Relaxed surfaces of Mg2Hg (Pnma)

Miller indices refer to the conventional cell with roughly a = 6.2 Å, b = 4.6 Å, c = 8.8 Å. A slab's termination, or an adsorbate's site, needn't be the most stable one. Unless it was free, the lattice is the bulk crystal's, which may come from another functional.

A (013) slab with H added as an adsorbate (1 H, 12 Hg and 24 Mg atoms), relaxed in RPBE with the first 18 atoms held:
37
Lattice="6.3178 0 0 0 16.8093 0 0 0 19.9778" pbc="T T F"
Hg 1.925 4.402 5.848
Hg 1.234 12.807 5.848
Mg 0.322 1.679 6.01
Mg 1.134 7.246 5.992
Mg 2.837 10.084 6.01
Mg 2.025 15.65 5.992
Hg 4.457 7.578 6.099
Hg 5.019 15.983 6.099
Mg 5.155 4.694 6.189
Mg 4.322 13.099 6.189
Mg 3.465 1.885 6.332
Mg 6.011 10.29 6.332
Mg 2.949 6.102 8.459
Mg 0.209 14.507 8.459
Hg 1.846 0.453 8.554
Mg 1.188 3.355 8.642
Hg 1.312 8.858 8.554
Mg 1.971 11.76 8.642
Mg 5.141 0.688 8.845
Hg 4.482 3.544 8.839
Mg 4.346 9.049 8.816
Hg 4.988 11.934 8.859
Mg 6.092 6.301 8.984
Mg 3.37 14.711 8.981
Mg 0.277 10.502 11.084
Mg 2.954 2.178 11.181
Hg 1.366 4.847 11.221
Mg 2.029 7.696 11.252
Hg 1.839 13.218 11.302
Mg 1.201 16.134 11.268
Mg 3.448 10.686 11.429
Mg 5.156 13.559 11.434
Mg 6.065 2.325 11.456
Mg 4.372 5.124 11.456
Hg 4.419 16.392 11.509
Hg 5.094 7.978 11.59
H 4.462 3.263 12.236

A (013) slab with H added as an adsorbate (1 H, 12 Hg and 24 Mg atoms), relaxed in RPBE with the first 18 atoms held:
37
Lattice="6.3178 0 0 0 16.8093 0 0 0 19.9778" pbc="T T F"
Hg 1.925 4.402 5.848
Hg 1.234 12.807 5.848
Mg 0.322 1.679 6.01
Mg 1.134 7.246 5.992
Mg 2.837 10.084 6.01
Mg 2.025 15.65 5.992
Hg 4.457 7.578 6.099
Hg 5.019 15.983 6.099
Mg 5.155 4.694 6.189
Mg 4.322 13.099 6.189
Mg 3.465 1.885 6.332
Mg 6.011 10.29 6.332
Mg 2.949 6.102 8.459
Mg 0.209 14.507 8.459
Hg 1.846 0.453 8.554
Mg 1.188 3.355 8.642
Hg 1.312 8.858 8.554
Mg 1.971 11.76 8.642
Mg 5.144 0.634 8.79
Mg 4.318 9.057 8.787
Hg 4.986 11.937 8.844
Hg 4.488 3.53 8.876
Mg 6.119 6.289 8.967
Mg 3.369 14.71 8.989
Mg 2.872 2.069 11.084
Mg 0.281 10.454 11.109
Mg 1.179 16.053 11.249
Mg 1.925 7.679 11.257
Hg 1.812 13.174 11.27
Mg 6.026 2.231 11.42
Hg 1.274 4.777 11.377
Mg 4.272 5.1 11.437
Hg 5.012 7.913 11.433
Mg 3.39 10.628 11.44
Mg 5.129 13.493 11.456
Hg 4.41 16.363 11.512
H 1.835 9.525 12.101

A (013) slab with CO added as an adsorbate (1 C, 12 Hg, 24 Mg and 1 O atoms), relaxed in RPBE with the first 18 atoms held:
38
Lattice="6.3178 0 0 0 16.8093 0 0 0 19.9778" pbc="T T F"
Hg 1.925 4.402 5.848
Hg 1.234 12.807 5.848
Mg 0.322 1.679 6.01
Mg 1.134 7.246 5.992
Mg 2.837 10.084 6.01
Mg 2.025 15.65 5.992
Hg 4.457 7.578 6.099
Hg 5.019 15.983 6.099
Mg 5.155 4.694 6.189
Mg 4.322 13.099 6.189
Mg 3.465 1.885 6.332
Mg 6.011 10.29 6.332
Mg 2.949 6.102 8.459
Mg 0.209 14.507 8.459
Hg 1.846 0.453 8.554
Mg 1.188 3.355 8.642
Hg 1.312 8.858 8.554
Mg 1.971 11.76 8.642
Mg 5.141 0.642 8.788
Mg 4.329 9.063 8.805
Hg 4.502 3.553 8.937
Hg 4.995 11.937 8.859
Mg 6.102 6.31 9.002
Mg 3.37 14.71 8.974
Mg 2.899 2.08 11.073
Mg 0.287 10.515 11.094
Hg 1.345 4.799 11.301
Mg 1.988 7.699 11.258
Hg 1.835 13.205 11.276
Mg 1.212 16.087 11.263
Mg 6.071 2.239 11.4
Mg 3.448 10.685 11.43
Mg 5.158 13.561 11.428
Mg 4.332 5.204 11.456
Hg 4.438 16.403 11.541
Hg 5.083 8.041 11.551
C 4.557 4.649 13.631
O 4.65 4.416 14.755

A (013) slab (12 Hg and 24 Mg atoms), relaxed in RPBE with the first 18 atoms held:
36
Lattice="6.3178 0 0 0 16.8093 0 0 0 19.9778" pbc="T T F"
Hg 1.925 4.402 5.848
Hg 1.234 12.807 5.848
Mg 0.322 1.679 6.01
Mg 1.134 7.246 5.992
Mg 2.837 10.084 6.01
Mg 2.025 15.65 5.992
Hg 4.457 7.578 6.099
Hg 5.019 15.983 6.099
Mg 5.155 4.694 6.189
Mg 4.322 13.099 6.189
Mg 3.465 1.885 6.332
Mg 6.011 10.29 6.332
Mg 2.949 6.102 8.459
Mg 0.209 14.507 8.459
Hg 1.846 0.453 8.554
Mg 1.188 3.355 8.642
Hg 1.312 8.858 8.554
Mg 1.971 11.76 8.642
Mg 5.142 0.642 8.801
Mg 4.337 9.047 8.802
Hg 4.49 3.534 8.877
Hg 4.99 11.939 8.876
Mg 6.112 6.299 8.984
Mg 3.367 14.704 8.985
Mg 2.89 2.093 11.087
Mg 0.276 10.499 11.09
Hg 1.331 4.787 11.324
Mg 1.973 7.676 11.256
Hg 1.835 13.192 11.322
Mg 1.195 16.08 11.257
Mg 6.044 2.266 11.427
Mg 4.33 5.15 11.44
Mg 3.441 10.673 11.428
Mg 5.154 13.555 11.441
Hg 5.063 7.992 11.54
Hg 4.422 16.396 11.541
